Relaxed structures from a DFT study of the aqueous cleavage of the Si-C bond of Si(OH)3-CH2SiH3 (a cluster model of SiC or SiCO) by water; 4 further explicit waters

They can include metastable forms and fragments. Learned potentials proposed many of the starting structures.

The reactants' complex (1 C, 18 H, 8 O and 2 Si atoms, singlet), relaxed in B3LYP-D4 in a continuum of water:
29
pbc="F F F"
O 0.893 -0.92 -1.094
Si -0.717 -0.605 -0.973
O -1.078 -0.193 0.591
O -1.175 0.664 -1.911
C -1.639 -2.111 -1.514
Si -1.235 -3.717 -0.635
O 0.582 -1.025 2.524
O 1.812 1.404 2.196
O 2.39 1.309 -0.547
O 0.226 2.898 -1.101
O -0.715 2.403 1.396
H 1.517 -0.175 -0.911
H -0.513 -0.598 1.305
H -0.734 1.529 -1.732
H -1.472 -2.264 -2.595
H -2.718 -1.914 -1.382
H 0.154 -4.153 -0.931
H -2.158 -4.799 -1.068
H -1.366 -3.567 0.838
H 1.163 -1.746 2.236
H 1.135 -0.203 2.459
H 2.165 1.364 1.28
H 0.961 1.88 2.085
H 3.225 1.494 -1.001
H 1.753 2.004 -0.842
H 0.168 3.791 -1.473
H -0.153 2.944 -0.189
H -1.468 2.813 1.847
H -1.003 1.492 1.142

The products' complex (1 C, 18 H, 8 O and 2 Si atoms, singlet), relaxed in B3LYP-D4 in a continuum of water:
29
pbc="F F F"
O 2.333 2.307 -0.877
Si 0.927 1.465 -0.893
O 0.13 1.779 0.487
O 1.233 -0.104 -1.158
C 0.881 -0.801 2.812
Si 2.639 -0.76 2.182
O -1.851 0.426 -3.384
O -2.686 -0.906 -1.188
O -2.238 0.666 1.009
O 0.096 2.008 -2.216
O -0.353 -2.122 -0.464
H 2.95 2.14 -0.148
H -0.749 1.345 0.677
H 0.623 -0.835 -0.856
H 0.729 -0.032 3.586
H 0.653 -1.785 3.252
H 3.599 -1.016 3.292
H 2.981 0.563 1.596
H 2.867 -1.797 1.142
H -1.417 -0.165 -4.019
H -2.439 -0.44 -2.033
H -1.257 -1.788 -0.683
H -3.531 -1.348 -1.355
H -2.469 0.089 0.241
H -2.135 0.058 1.757
H -1.128 0.992 -3.027
H -0.197 2.933 -2.224
H 0.169 -0.61 1.996
H -0.361 -2.263 0.495

An intermediate (1 C, 18 H, 8 O and 2 Si atoms, singlet), relaxed in B3LYP-D4 in a continuum of water:
29
pbc="F F F"
O 2.976 -0.297 0.236
Si 1.284 -0.173 0.303
O 1.082 -1.911 -0.134
O 0.529 -0.528 1.822
C 0.243 0.328 -1.187
Si 1.243 0.584 -2.739
O -0.859 2.665 1.468
O -2.836 0.96 0.796
O 1.465 1.548 0.778
O -1.361 -2.868 -0.373
O -1.896 -1.288 1.562
H 3.284 -1.175 -0.03
H 1.497 -2.523 0.492
H 0.509 0.243 2.41
H -0.285 1.273 -0.987
H -0.516 -0.438 -1.413
H 1.972 -0.652 -3.137
H 0.379 0.969 -3.891
H 2.253 1.663 -2.572
H 0.036 2.298 1.207
H -0.922 3.527 1.031
H -2.108 1.614 0.999
H -2.941 0.985 -0.168
H 2.19 1.716 1.398
H -0.408 -2.535 -0.381
H -1.825 -1.939 0.765
H -1.737 -2.609 -1.228
H -0.916 -1.025 1.748
H -2.33 -0.413 1.225

An intermediate (1 C, 18 H, 8 O and 2 Si atoms, singlet), relaxed in B3LYP-D4 in a continuum of water:
29
pbc="F F F"
O -0.22 1.071 -0.444
Si 1.202 1.06 0.176
O 1.505 0.955 1.742
O 2.439 1.794 -0.54
C -0.25 -2.402 0.39
Si 1.073 -1.862 -0.786
O -2.699 0.583 0.346
O -2.577 -0.182 2.935
O 2.134 2.319 -3.099
O 0.065 -0.361 3.436
O -0.483 1.563 -3.07
H 0.307 -1.298 3.368
H -1.763 0.786 0.066
H 2.662 1.725 -3.654
H 0.175 -2.583 1.389
H -1.044 -1.646 0.469
H 1.758 -0.605 -0.222
H 0.614 -1.464 -2.132
H 2.226 -2.788 -0.864
H -2.664 0.088 1.982
H -3.188 1.41 0.227
H -0.914 -0.332 3.25
H -0.692 -3.343 0.024
H 1.192 2.035 -3.232
H 2.366 2.003 -1.525
H -3.029 -1.037 2.999
H 0.899 0.447 2.381
H -0.442 1.344 -2.099
H -0.654 0.718 -3.513
